Relaxed point defects in W3Ti (Cmcm)

Each is one defect in a periodic cell, named by the atoms that it adds and removes. Nearby atoms may have rearranged, and its site needn't be the most stable one. Unless it was free, the lattice is the bulk crystal's, which may come from another functional.

Cu in place of one Ti atom (CuTi15W48), relaxed in r2SCAN:
64
Lattice="6.3345 -8.9203 0 6.3345 8.9203 0 -6.3345 0 8.9456" pbc="T T T"
W 6.335 -7.785 1.118
W 4.761 -5.548 1.118
W 7.908 -5.548 1.118
Cu 6.335 -3.38 1.118
W 3.178 -3.335 1.118
W 9.491 -3.335 1.118
W 1.577 -1.122 1.118
W 4.784 -1.143 1.118
W 7.886 -1.143 1.118
Ti 3.167 1.096 1.118
W 6.335 1.124 1.118
Ti 9.502 1.096 1.118
W 4.729 3.335 1.118
W 7.94 3.335 1.118
Ti 6.335 5.563 1.118
W 4.757 7.798 1.118
W 3.172 -5.586 3.35
Ti 6.335 -5.557 3.347
W 4.757 -3.336 3.329
W 7.912 -3.336 3.329
Ti 3.17 -1.101 3.349
W 6.335 -1.134 3.346
Ti 9.499 -1.101 3.349
W -1.57 1.126 3.345
W 1.57 1.126 3.345
W 4.764 1.117 3.347
W 7.905 1.117 3.347
W 3.163 3.334 3.35
W 1.607 -3.339 3.357
W 0 -1.126 3.354
Ti 6.335 3.359 3.356
W 4.728 5.582 3.357
W 1.599 -5.575 5.596
W 4.735 -5.575 5.586
Ti 0 -3.358 5.597
W 3.167 -3.331 5.591
W -1.572 -1.129 5.596
W 1.572 -1.129 5.596
W 4.763 -1.129 5.586
W 7.907 -1.129 5.586
Ti -3.167 1.101 5.591
W 0 1.125 5.592
Ti 3.167 1.101 5.591
W 6.335 1.125 5.59
W 1.599 3.345 5.586
W 4.735 3.345 5.596
Ti 0 5.563 5.585
W 3.167 5.589 5.591
W 1.57 -7.794 7.837
Ti 0 -5.557 7.835
W 4.728 -3.339 7.825
Ti -3.164 -1.101 7.833
W 0 -1.134 7.836
Ti 3.164 -1.101 7.833
W -1.57 1.117 7.835
W 1.57 1.117 7.835
W 4.765 1.126 7.837
W -3.172 3.334 7.832
W 3.172 3.334 7.832
Ti 0 3.359 7.826
W 1.607 5.582 7.825
W 0 7.794 7.828
W -1.578 -3.336 7.853
W 1.578 -3.336 7.853

Cu in place of one W atom (CuTi16W47), relaxed in r2SCAN:
64
Lattice="6.3345 -8.9203 0 6.3345 8.9203 0 -6.3345 0 8.9456" pbc="T T T"
W 6.323 -7.81 1.118
W 4.745 -5.585 1.118
W 3.168 -3.331 1.118
Ti 6.326 -3.349 1.118
W 9.502 -3.327 1.118
W 1.566 -1.115 1.118
W 4.763 -1.114 1.118
W 7.897 -1.128 1.118
Ti 3.165 1.102 1.118
W 6.329 1.133 1.118
Ti 9.506 1.104 1.118
Cu 1.588 3.339 1.118
W 4.703 3.342 1.118
W 7.933 3.339 1.118
Ti 6.324 5.551 1.118
W 4.761 7.79 1.118
W 3.175 -5.588 3.349
W 4.748 -3.342 3.343
Ti 3.161 -1.085 3.346
W 1.572 1.133 3.341
Ti 0.011 3.351 3.344
W 1.601 5.571 3.343
W 1.601 -3.337 3.355
W -0.001 -1.127 3.358
W 6.334 -1.126 3.352
Ti 9.495 -1.115 3.356
W -1.565 1.119 3.35
W 4.759 1.131 3.352
W 7.903 1.121 3.356
W 3.183 3.336 3.375
Ti 6.331 3.361 3.35
W 4.737 5.579 3.361
W 1.601 -5.582 5.597
W 4.744 -5.582 5.583
Ti 0.007 -3.365 5.604
W 3.168 -3.33 5.589
W -1.572 -1.121 5.598
W 1.568 -1.123 5.588
W 4.763 -1.121 5.585
W 7.903 -1.123 5.594
Ti -3.175 1.1 5.596
W 0 1.13 5.585
Ti 3.159 1.1 5.586
W 6.335 1.13 5.597
W 1.601 3.338 5.585
W 4.744 3.339 5.599
Ti 0.007 5.555 5.578
W 3.168 5.59 5.593
W 1.572 -7.787 7.841
Ti 0.011 -5.569 7.838
W -1.586 -3.342 7.84
W 1.601 -3.349 7.839
W 4.737 -3.341 7.821
Ti -3.173 -1.085 7.836
W -0.001 -1.126 7.83
Ti 3.16 -1.115 7.826
W -1.575 1.131 7.83
W 1.568 1.121 7.827
W 4.77 1.119 7.832
W -3.151 3.336 7.807
W 3.175 3.332 7.833
Ti -0.004 3.361 7.832
W 1.601 5.583 7.827
W -0.001 7.793 7.824
